Relaxed structures: amorphous B40Si40Al20 oxide

A learned potential made each cell by melting and quenching, and DFT then relaxed it at 0 K.

A cell of the glass, with its volume free (Al7B15O63Si15), relaxed in r2SCAN+rVV10:
100
Lattice="11.0555 0 0 0 11.0555 0 0 0 11.0555" pbc="T T T"
O 5.667 7.176 0.004
Si 4.697 5.918 0.208
O 8.251 1.161 0.414
O 4.166 1.527 0.529
O 8.785 7.636 0.521
B 1.285 0.918 0.677
Si 7.142 4.696 0.676
O 6.987 9.662 0.716
O 1.722 10.653 0.762
O 5.518 4.693 0.895
Al 6.972 7.727 1.021
B 7.569 2.085 1.125
O 3.39 6.196 1.123
O 7.964 3.405 1.162
O 2.068 8.174 1.151
O 10.103 5.707 1.414
O 7.658 5.99 1.542
B 9.062 6.639 1.612
O 6.42 1.781 1.79
O 0.782 1.384 1.854
O 0.117 3.666 1.864
B 2.78 7.079 1.911
Si 4.888 1.318 1.975
Si 1.412 9.602 1.95
O 10.871 9.349 2.151
Si 6.274 9.842 2.235
O 4.931 10.74 2.172
B 10.645 4.861 2.364
B 0.336 2.505 2.505
O 6.174 8.281 2.527
O 9.122 7.423 2.827
O 4.144 2.17 3.073
O 2.667 7.041 3.216
O 7.328 10.637 3.166
Si 10.099 8.558 3.362
O 2.094 9.655 3.391
O 10.737 5.116 3.68
O 0.155 2.311 3.871
O 9.214 1.097 4.168
O 0.207 7.808 4.273
Al 1.981 8.181 4.334
O 9.387 9.572 4.382
Si 8.342 10.796 4.381
B 10.484 1.397 4.558
Al 4.382 2.164 4.781
Al 10.578 6.248 4.943
O 5.054 0.595 5.051
O 2.719 2.203 5.386
O 9.034 6.658 5.527
O 5.212 3.4 5.629
O 11.051 0.784 5.671
O 6.866 5.103 5.69
B 1.744 2.848 5.814
O 7.517 10.863 5.777
O 2.358 7.77 5.987
Si 5.9 10.81 6.057
O 5.438 9.251 6.196
B 5.973 4.259 6.304
O 0.685 6.033 6.291
O 0.857 3.534 6.387
Si 7.884 6.108 6.475
B 1.802 6.742 6.619
O 7.009 7.328 7.114
Si 10.907 0.788 7.268
Si 5.812 8.295 7.459
O 5.709 0.382 7.575
O 9.814 1.93 7.666
O 5.878 4.38 7.709
O 8.609 5.263 7.662
Al 1.013 4.624 7.839
O 2.337 6.098 7.806
O 10.291 10.441 7.908
O 1.256 1.038 7.976
O 4.503 7.526 7.99
B 8.639 1.788 8.318
O 7.757 2.742 8.462
B 9.61 5.83 8.457
O 10.712 5.1 8.742
O 6.242 9.364 8.669
B 5.903 10.681 8.66
O 1.94 3.48 8.788
O 9.449 7.119 8.849
B 9.302 10.504 8.811
O 8.36 0.493 8.863
Si 3.446 6.738 8.884
Si 6.653 3.795 8.981
O 3.531 1.355 9.111
Si 2.001 1.934 9.13
O 5.613 2.885 9.844
O 4.071 5.56 9.782
O 5.872 0.269 9.92
O 2.657 7.759 9.875
O 9.036 9.708 9.891
Si 4.766 1.573 10.106
O 7.293 4.806 10.089
Al 9.775 8.063 10.214
O 0.408 8.281 10.515
O 1.31 1.593 10.565
Al 7.662 10.826 10.65
B 1.67 8.042 10.754

A cell of the glass, with its volume free (Al8B14O63Si15), relaxed in r2SCAN+rVV10:
100
Lattice="11.3541 0 0 0 11.3541 0 0 0 11.3541" pbc="T T T"
Si 6.377 7.881 0.12
O 7.962 7.767 0.337
Al 5.317 10.852 0.337
O 10.137 3.129 0.432
O 6.649 0.554 0.626
O 7.035 3.288 0.623
B 9.295 7.806 0.647
O 2.91 3.257 0.693
O 5.733 9.21 0.697
O 5.699 6.545 0.828
B 10.065 2.046 1.236
Si 4.254 6.011 1.239
O 4.03 0.237 1.287
Si 7.301 1.82 1.281
O 8.866 1.527 1.596
O 11.208 1.413 1.701
B 3.778 3.341 1.69
O 4.673 4.415 1.87
O 0.715 7.5 2.029
O 9.668 7.852 1.966
Al 6.511 4.023 2.103
B 3.555 0.931 2.237
O 3.486 6.752 2.388
O 3.797 2.304 2.614
B 10.874 7.701 2.608
B 11.214 0.516 2.731
O 0.689 10.764 2.67
O 6.579 2.301 2.774
Al 2.209 7.806 2.827
O 2.686 9.473 2.846
B 1.997 10.58 2.934
O 7.309 5.032 3.148
O 2.703 0.49 3.275
O 8.472 10.844 3.733
O 10.504 0.695 3.869
O 10.78 7.735 4.007
B 7.819 5.664 4.226
O 7.535 7.004 4.309
Al 3.134 1.905 4.431
B 7.275 10.465 4.378
O 6.308 0.032 4.503
Al 6.441 1.752 4.471
B 9.49 11.347 4.465
O 1.79 7.592 4.632
O 7.13 9.208 4.848
O 2.164 3.24 4.936
B 0.332 7.508 4.991
O 4.805 2.165 5.089
B 7.848 8.072 5.084
O 8.556 5.01 5.182
O 7.611 2.526 5.444
O 4.375 7.676 5.414
O 2.742 9.719 5.768
O 9.464 11.186 5.817
O 5.188 5.423 5.866
Si 2.882 8.123 5.862
O 2.858 0.892 5.957
B 5.071 6.732 6.083
O 8.714 7.985 6.131
Si 8.305 3.761 6.205
O 0.042 7.259 6.248
Si 1.848 3.521 6.49
O 0.594 10.88 6.624
Al 4.299 1.703 6.71
Si 2.185 10.926 6.681
O 9.732 3.31 6.839
O 1.521 4.981 6.95
O 0.81 2.443 7.096
Si 10.409 11.012 7.108
O 3.363 3.14 7.321
O 2.532 7.501 7.271
O 7.395 4.298 7.426
O 5.798 7.025 7.363
Al 5.942 5.141 7.458
Al 1.072 6.568 7.491
Si 8.875 8.476 7.653
O 5.098 0.704 7.797
Si 10.709 2.499 7.818
O 9.964 9.659 7.862
O 10.247 0.959 8.048
O 7.423 9.044 8.118
O 4.849 9.374 8.05
O 2.776 10.919 8.179
Si 6.011 8.338 8.407
B 3.672 3.895 8.52
O 4.807 4.555 8.613
O 9.214 7.22 8.599
Si 4.374 10.842 8.6
O 0.386 6.665 9.062
O 10.878 3.161 9.27
O 2.719 3.8 9.478
Si 10.293 6.773 9.729
O 6.002 7.698 9.881
O 4.617 10.948 10.139
O 9.827 5.323 10.333
Si 10.741 4.032 10.61
Si 2.413 4.386 10.942
O 10.229 7.786 11.001
O 0.849 4.547 11.119
O 3.301 5.683 11.322

A cell of the glass, with its volume free (Al7B15O61Si14), relaxed in r2SCAN+rVV10:
97
Lattice="11.1306 0 0 0 11.1306 0 0 0 11.1306" pbc="T T T"
Si 0.793 11.046 0.013
Al 10.145 5.438 0.162
O 9.827 7.225 0.293
O 8.421 5 0.367
B 7.245 5.414 0.397
O 10.811 0.94 0.494
O 6.076 5.883 0.477
Si 9.2 1.24 0.586
B 9.117 7.991 1.004
Al 2.135 8.31 1.157
O 8.325 0.137 1.296
O 1.234 10.035 1.303
O 9.085 2.651 1.376
O 0.129 5.054 1.404
O 5.86 9.434 1.429
O 3.78 8.316 1.688
O 8.368 8.69 1.715
O 1.169 7.359 2.181
B 4.899 8.717 2.234
Al 7.403 10.222 2.297
Si 0.767 5.872 2.649
B 1.086 10.47 2.655
O 5.886 0.423 2.819
Si 9.208 2.991 2.945
O 0.131 0.262 2.964
O 8.958 4.548 3.228
B 0.48 1.581 3.252
O 1.797 1.847 3.393
O 1.984 5.126 3.403
O 10.673 2.533 3.475
O 5.283 8.54 3.52
O 1.952 9.905 3.494
B 5.163 0.99 3.656
O 8.079 2.098 3.707
O 10.713 6.077 3.783
B 9.486 5.569 3.993
O 7.786 10.043 3.979
O 4.324 1.523 4.464
Al 2.661 1.873 4.847
O 4.55 5.111 4.849
Al 2.828 5.102 4.881
B 7.81 2.026 5.037
O 8.678 6.068 4.974
Si 5.096 8.515 5.111
Al 2.075 9.8 5.18
Si 7.237 10.525 5.395
O 7.005 1.006 5.493
O 3.502 8.721 5.544
O 2.282 3.437 5.714
B 5.432 5.726 5.657
O 5.563 7.127 5.723
O 5.789 9.833 5.714
O 2.018 0.391 5.803
O 9.693 8.087 5.781
O 10.625 10.689 5.847
O 8.317 2.986 5.857
B 8.913 6.972 5.973
O 2.417 6.284 6.076
O 1.241 8.755 6.281
O 0.23 2.088 6.493
O 6.239 5.048 6.511
Si 0.535 0.521 6.619
Si 2.466 7.756 6.627
Si 9.709 9.491 6.567
O 8.213 10.085 6.603
Si 1.037 3.455 6.845
O 0.031 4.737 6.99
B 8.281 3.026 7.228
O 8.284 6.77 7.166
Si 7.315 5.535 7.642
O 8.37 1.862 7.931
O 8.202 4.198 7.904
O 0.685 0.039 8.142
O 3.05 7.991 8.103
O 10.214 9.371 8.109
O 1.53 3.578 8.4
Si 0.52 4.914 8.615
O 1.329 6.278 8.787
B 11.093 10.157 8.767
O 6.607 5.969 8.989
B 7.907 1.738 9.214
Si 2.588 7.088 9.422
O 6.553 1.91 9.452
O 10.548 4.812 9.742
O 3.789 6.118 9.827
B 5.715 0.99 9.986
O 4.369 1.285 10.117
Al 5.421 6.579 10.058
O 0.144 10.008 10.1
O 8.798 1.445 10.171
O 5.536 8.302 10.192
O 6.223 10.889 10.349
B 3.446 0.387 10.591
O 2.067 8.007 10.609
O 2.121 0.712 10.685
Si 5.352 9.655 10.949
O 3.831 10.264 11

A cell of the glass, with its volume free (Al7B15O63Si15), relaxed in r2SCAN+rVV10:
100
Lattice="11.3447 0 0 0 11.3447 0 0 0 11.3447" pbc="T T T"
Si 4.265 1.933 0.113
O 0.886 5.553 0.227
O 1.76 10.031 0.182
Si 2.178 8.53 0.444
Al 5.34 8.729 0.429
Al 0.378 11.024 0.472
Si 9.118 4.146 0.67
O 2.818 1.639 0.784
O 3.709 8.31 0.756
O 5.219 2.587 1.22
O 7.737 3.456 1.187
O 10.524 10.026 1.241
O 6.346 9.788 1.332
O 1.261 7.82 1.598
Al 0.456 4.734 1.695
O 7.165 0.968 1.784
Si 6.681 2.514 1.908
O 10.14 4.386 1.913
O 0.645 0.851 2.032
Si 1.976 1.945 2.116
O 1.459 3.427 2.167
Si 6.656 10.912 2.401
B 10.585 9.467 2.451
B 1.664 7.18 2.719
O 9.738 8.444 2.803
O 0.947 5.958 3.051
O 5.23 11.164 3.169
O 6.482 3.039 3.427
O 0.072 10.066 3.449
Si 11.197 0.336 3.458
O 2.766 1.514 3.486
O 2.596 7.584 3.543
O 9.595 0.522 3.571
O 7.683 10.457 3.58
O 8.957 6.451 3.795
B 9.847 7.491 3.752
B 7.003 4.199 3.935
O 6.215 5.305 4.114
B 9.252 5.176 4.245
B 8.791 10.922 4.199
O 8.326 4.197 4.282
B 4.998 10.859 4.45
O 0.529 1.193 4.636
Si 0.317 6.014 4.635
O 10.958 7.472 4.599
O 10.527 4.881 4.734
O 3.94 9.944 4.693
Al 3.406 8.172 4.901
Si 2.095 1.443 4.978
O 4.707 7.199 5.35
Si 5.381 5.754 5.417
O 9.115 10.346 5.407
O 5.699 0.034 5.467
O 4.239 4.612 5.607
B 2.874 10.235 5.644
O 1.483 5.857 5.706
O 2.366 2.768 5.823
O 2.614 0.19 5.869
O 2.337 9.071 6.02
B 10.02 10.106 6.369
Si 3.365 3.745 6.631
O 6.414 5.776 6.657
B 6.003 11.001 6.768
O 11.123 10.837 6.861
B 1.773 5.821 7.063
O 10.127 8.955 7.18
O 6.946 0.461 7.339
O 5.406 9.946 7.358
O 2.469 4.764 7.547
O 4.328 2.922 7.623
B 11.265 9.658 7.629
O 1.406 6.847 7.849
Si 6.66 5.882 8.237
O 0.871 9.323 8.521
O 8.181 5.645 8.611
Al 5.058 8.825 8.61
O 3.412 8.351 8.68
Si 7.353 1.093 8.765
O 6.231 7.443 8.787
Si 1.861 8.074 8.777
O 8.917 1.332 8.877
O 6.51 2.453 9.01
Si 5.16 3.326 8.965
O 5.573 4.888 8.954
O 10.877 6.592 9.829
O 6.891 0.042 9.922
Al 9.142 6.387 9.895
O 8.291 7.92 10.025
Al 10.02 1.705 10.11
O 4.187 2.955 10.21
B 7.018 7.633 10.163
O 5.294 9.674 10.184
O 1.618 7.585 10.421
B 5.678 11.01 10.368
O 11.239 0.656 10.538
B 0.55 6.443 10.65
O 4.778 0.481 10.959
O 9.829 3.12 10.979
O 6.224 7.387 11.194
O 8.777 5.525 11.325

A cell of the glass, with its volume free (Al8B14O63Si15), relaxed in r2SCAN+rVV10:
100
Lattice="10.8762 0 0 0 10.8762 0 0 0 10.8762" pbc="T T T"
O 8.496 1.623 0.007
Si 0.682 7.33 0.411
O 6.343 8.999 0.453
Si 6.052 10.606 0.478
O 10.247 6.442 0.643
O 4.479 10.851 0.688
Al 6.87 5.272 0.969
O 9.221 10.125 1.022
O 8.467 4.577 1.115
Si 8.48 0.649 1.315
O 6.989 6.913 1.498
Al 3.972 4.427 1.643
B 6.615 8.193 1.562
O 6.916 0.429 1.675
Si 9.721 5.338 1.695
O 3.058 9.243 1.686
B 3.654 10.479 1.725
O 0.997 8.104 1.772
O 5.788 4.053 1.877
O 0.208 4.467 2.13
O 4.156 6.051 2.342
O 3.125 3.098 2.365
B 2.137 8.54 2.398
O 9.147 1.425 2.56
O 3.396 0.448 2.747
O 6.512 8.834 2.791
B 6.096 3.318 3.062
O 9.358 5.991 3.147
Si 3.719 1.952 3.308
O 5.326 2.254 3.441
B 0.223 3.981 3.382
B 9.878 1.915 3.529
B 4.696 6.001 3.577
O 2.231 8.232 3.725
O 9.838 3.333 3.779
O 7.134 3.733 3.805
O 5.762 6.689 4.094
Si 6.583 8.072 4.218
O 1.209 3.956 4.284
O 10.713 1.285 4.351
O 4.246 4.971 4.402
Si 9.336 6.701 4.572
O 8.167 7.782 4.63
O 0.132 9.589 4.568
O 3.082 1.852 4.78
Al 8.421 3.735 4.878
Si 1.093 8.313 4.881
O 10.848 7.117 4.979
Si 0.027 0.082 5.383
O 5.969 8.957 5.376
O 8.83 5.376 5.583
B 1.112 3.814 5.651
B 3.914 5.19 5.702
O 1.511 0.365 6.022
B 2.463 1.588 5.969
O 8.561 2.646 6.179
O 3.563 6.391 6.153
O 1.975 8.62 6.206
O 9.646 0.033 6.418
O 1.657 2.737 6.427
O 3.912 4.046 6.488
O 0.465 4.651 6.46
O 3.412 0.967 7.012
B 8.662 5.525 7.026
Al 5.726 9.48 6.964
Al 2.624 10.148 7.108
O 5.69 0.302 7.177
B 4.793 1.264 7.301
B 4.909 3.767 7.354
O 8.516 6.801 7.384
Al 3.089 7.464 7.386
O 4.058 9.018 7.474
O 10.304 8.72 7.644
O 7.671 9.224 7.553
Si 9.224 9.955 7.65
O 5.136 2.499 7.757
Si 8.848 2.874 7.759
O 5.726 4.791 7.782
Al 0.835 3.64 7.887
O 8.598 4.519 7.889
O 10.361 2.653 8.252
O 1.617 7.313 8.338
O 6.171 7.327 8.398
Si 7.734 7.761 8.417
O 1.611 9.992 8.519
O 7.795 2.038 8.647
Si 0.773 8.637 8.586
Si 5.509 5.901 8.942
O 3.876 6.277 8.944
O 1.8 4.48 8.988
O 9.315 10.547 9.125
B 7.662 1.353 9.817
O 8.426 8.002 9.806
Si 2.732 5.411 9.883
O 6.607 0.438 9.98
O 0.169 8.501 10.185
O 6.187 5.413 10.267
Al 9.379 9.333 10.392
O 1.937 6.501 10.797
O 3.61 4.521 10.853

A cell of the glass, with its volume free (Al7B15O61Si14), relaxed in r2SCAN+rVV10:
97
Lattice="10.9114 0 0 0 10.9114 0 0 0 10.9114" pbc="T T T"
O 8.503 3.432 0.073
B 9.088 7.653 0.055
O 9.85 8.772 0.106
O 10.821 0.239 0.246
O 3.336 6.643 0.249
Si 3.895 5.142 0.33
O 2.689 1.087 0.363
O 7.782 1.084 0.745
B 1.363 4.027 0.727
O 2.726 4.048 0.665
O 5.93 8.29 0.717
B 7.457 10.722 0.686
Al 1.097 1.306 0.84
O 0.632 2.924 0.768
O 0.687 5.222 0.779
O 9.355 6.607 0.889
O 5.021 0.837 1.414
Si 8.157 2.532 1.365
O 5.025 4.869 1.462
O 0.926 7.473 1.602
Si 10.709 6.18 1.663
O 7.271 9.932 1.773
B 6.298 8.945 1.861
O 6.995 3.224 2.209
O 9.43 2.248 2.338
B 4.357 1.388 2.489
B 0.785 8.567 2.463
O 1.775 9.478 2.555
Si 5.578 3.913 2.651
O 0.916 1.009 2.771
O 4.564 2.647 2.939
O 3.445 0.576 3.124
O 10.461 5.692 3.146
O 5.772 8.658 3.059
O 10.545 8.544 3.167
Si 10.241 1.271 3.299
O 9.608 10.713 3.329
Si 2.048 10.827 3.433
B 9.711 9.427 3.804
O 5.72 4.785 3.974
O 8.34 5.756 4.207
B 9.65 5.977 4.244
Si 5.631 8.739 4.668
O 10.385 1.932 4.753
O 8.993 9 4.847
Al 6.768 5.776 4.899
O 4.082 9.053 4.98
O 1.89 10.454 5.008
O 10.322 6.449 5.349
O 6.214 7.392 5.289
O 6.448 10.115 5.312
O 4.077 0.684 5.797
B 9.504 1.835 5.808
O 6.378 2.356 5.831
O 8.614 0.825 5.895
Al 8.148 10.089 5.852
Si 3.298 10.196 5.876
Al 5.729 0.767 6.145
O 6.84 4.661 6.461
B 6.183 3.368 6.668
O 9.577 2.801 6.78
Si 9.917 6.663 6.886
O 8.366 6.243 7.164
O 0.978 3.014 7.387
O 10.118 8.194 7.354
O 3.33 9.674 7.399
B 7.73 5.09 7.488
B 10.57 3.051 7.699
O 10.852 5.666 7.725
O 8.409 9.831 7.65
O 5.963 0.089 7.791
O 5.466 3.289 7.797
B 9.69 9.303 7.982
B 1.919 3.553 8.229
O 3.051 2.848 8.447
Al 4.683 9.828 8.485
O 7.875 4.39 8.62
Al 7.484 0.157 8.685
B 0.859 5.775 8.746
O 10.43 10.02 8.844
O 1.783 4.758 8.866
O 5.753 8.461 8.876
O 8.024 1.729 8.959
O 10.192 3.243 8.998
Si 4.49 3.265 9.069
Si 8.616 3.151 9.397
O 0.871 6.827 9.56
O 4.547 4.698 9.804
O 4.918 2.093 10.085
O 7.982 7.595 10.139
O 4.426 10.433 10.065
Si 6.639 8.497 10.182
O 7.279 10.142 10.279
Si 0.073 9.77 10.372
O 1.543 9.161 10.514
Al 1.874 7.481 10.822
Si 4.209 0.856 10.89
